Relaxed structures: Al0.4375Ga0.5625As/Si0.125Ge0.875 on GaAs(110)

Each layer is strained to the substrate's lattice, and an alloy is one quasirandom cell.

A superlattice of the two layers (Al14As32Ga18Ge56Si8), relaxed in r2SCAN:
128
Lattice="7.9917 0 0 0 11.302 0 0 0 31.8698" pbc="T T T"
As 2.004 4.188 1.015
As 5.989 4.191 1.014
Al 0.005 5.611 1.009
Ga 3.994 5.634 0.971
As 1.999 9.833 1.018
As 5.993 9.831 1.017
Al 0.001 11.261 0.991
Al 3.995 11.262 1.005
As 0.001 1.335 3.018
As 3.996 1.332 3.029
Al 2.002 2.742 3.004
Ga 5.991 2.746 3.006
As 3.997 6.983 3.022
As 7.991 6.985 3.031
Al 1.999 8.387 3.006
Al 5.993 8.39 3.01
As 1.998 4.166 4.997
As 5.994 4.166 5.003
Ga -0.001 5.578 5.026
Ga 3.997 5.579 5.019
As 1.999 9.818 4.996
As 5.993 9.819 5
Ga 3.998 11.236 5.026
Ga 7.99 11.237 5.022
As 0.001 1.343 7.024
As 3.995 1.343 7.02
Ga 1.999 2.76 6.998
Ga 5.992 2.756 7
As 0.002 6.995 7.018
As 3.993 6.995 7.014
Al 1.996 8.412 6.999
Ga 5.993 8.406 6.999
As 1.995 4.165 9.002
As 5.997 4.166 8.998
Al 0 5.58 9.009
Ga 3.997 5.575 9.009
As 1.998 9.818 8.999
As 5.994 9.817 9.002
Al 3.997 11.227 9.013
Al 7.99 11.23 9.022
As 0.002 1.341 11.027
As 3.994 1.341 11.009
Al 2 2.755 11.002
Ga 5.992 2.752 10.997
As 0.001 6.99 11.008
As 3.996 6.989 11.014
Al 1.998 8.4 10.993
Al 5.994 8.396 10.994
As 1.998 4.157 12.998
As 5.994 4.153 12.992
Ga 3.999 5.57 13.016
Ga 7.989 5.564 13.004
As 2.001 9.809 12.986
As 5.991 9.807 12.985
Ga 4 11.224 13.005
Ga 7.988 11.217 13.028
As 3.996 1.373 14.98
As 7.991 1.352 15.032
Ga 1.996 2.799 15.038
Ga 5.995 2.801 15.034
As 4.004 7.036 14.996
As 7.985 7.024 14.975
Al 1.99 8.451 15.018
Ga 6.002 8.478 15.043
Ge 3.987 0.022 17.028
Ge 1.993 4.259 16.979
Ge 5.998 4.261 16.978
Ge 0.003 5.676 17.025
Ge 3.994 5.668 17.037
Ge 1.953 9.95 16.972
Ge 6.035 9.96 16.981
Si 0.007 0.062 17.052
Si 0.008 1.477 18.954
Ge 3.986 1.502 18.974
Ge 1.963 2.9 19.014
Ge 6.027 2.868 18.987
Ge 0.012 7.154 18.977
Ge 3.984 7.161 18.975
Ge 1.993 8.595 19.01
Ge 5.998 8.556 18.983
Ge 3.968 0.048 20.947
Ge 0.028 0.07 20.922
Ge 0.028 5.699 20.949
Ge 3.968 5.693 20.946
Si 1.989 4.303 20.966
Ge 6.002 4.302 20.964
Si 1.992 9.973 20.968
Ge 5.999 9.971 20.964
Ge 3.986 1.49 22.925
Ge 1.991 2.915 22.926
Ge 5.999 2.883 22.949
Ge 0.01 7.141 22.925
Ge 3.986 7.148 22.93
Ge 1.989 8.585 22.929
Ge 0.009 1.466 22.95
Ge 6.003 8.554 22.951
Si 0.005 0.102 24.938
Ge 3.99 0.08 24.919
Ge 1.993 4.309 24.938
Ge 5.999 4.309 24.938
Ge 0.006 5.731 24.919
Ge 3.991 5.724 24.922
Ge 1.965 9.998 24.938
Ge 6.026 9.998 24.937
Si 0.009 1.468 26.871
Ge 3.987 1.492 26.908
Ge 1.964 2.889 26.94
Ge 6.027 2.861 26.919
Ge 0.009 7.145 26.909
Ge 3.987 7.152 26.901
Ge 1.994 8.581 26.941
Ge 5.998 8.552 26.92
Ge 0.029 0.089 28.842
Ge 3.967 0.068 28.89
Si 1.989 4.319 28.886
Ge 6.004 4.319 28.892
Ge 0.03 5.717 28.888
Ge 3.968 5.7 28.868
Si 1.994 9.99 28.891
Ge 5.998 9.99 28.895
Ge 5.993 2.833 30.831
Ge 1.998 2.869 30.805
Ge 1.993 8.519 30.801
Ge 6.001 8.484 30.822
Ge 0.012 1.438 30.889
Ge 3.983 1.439 30.912
Ge 0.013 7.084 30.913
Ge 3.985 7.089 30.884
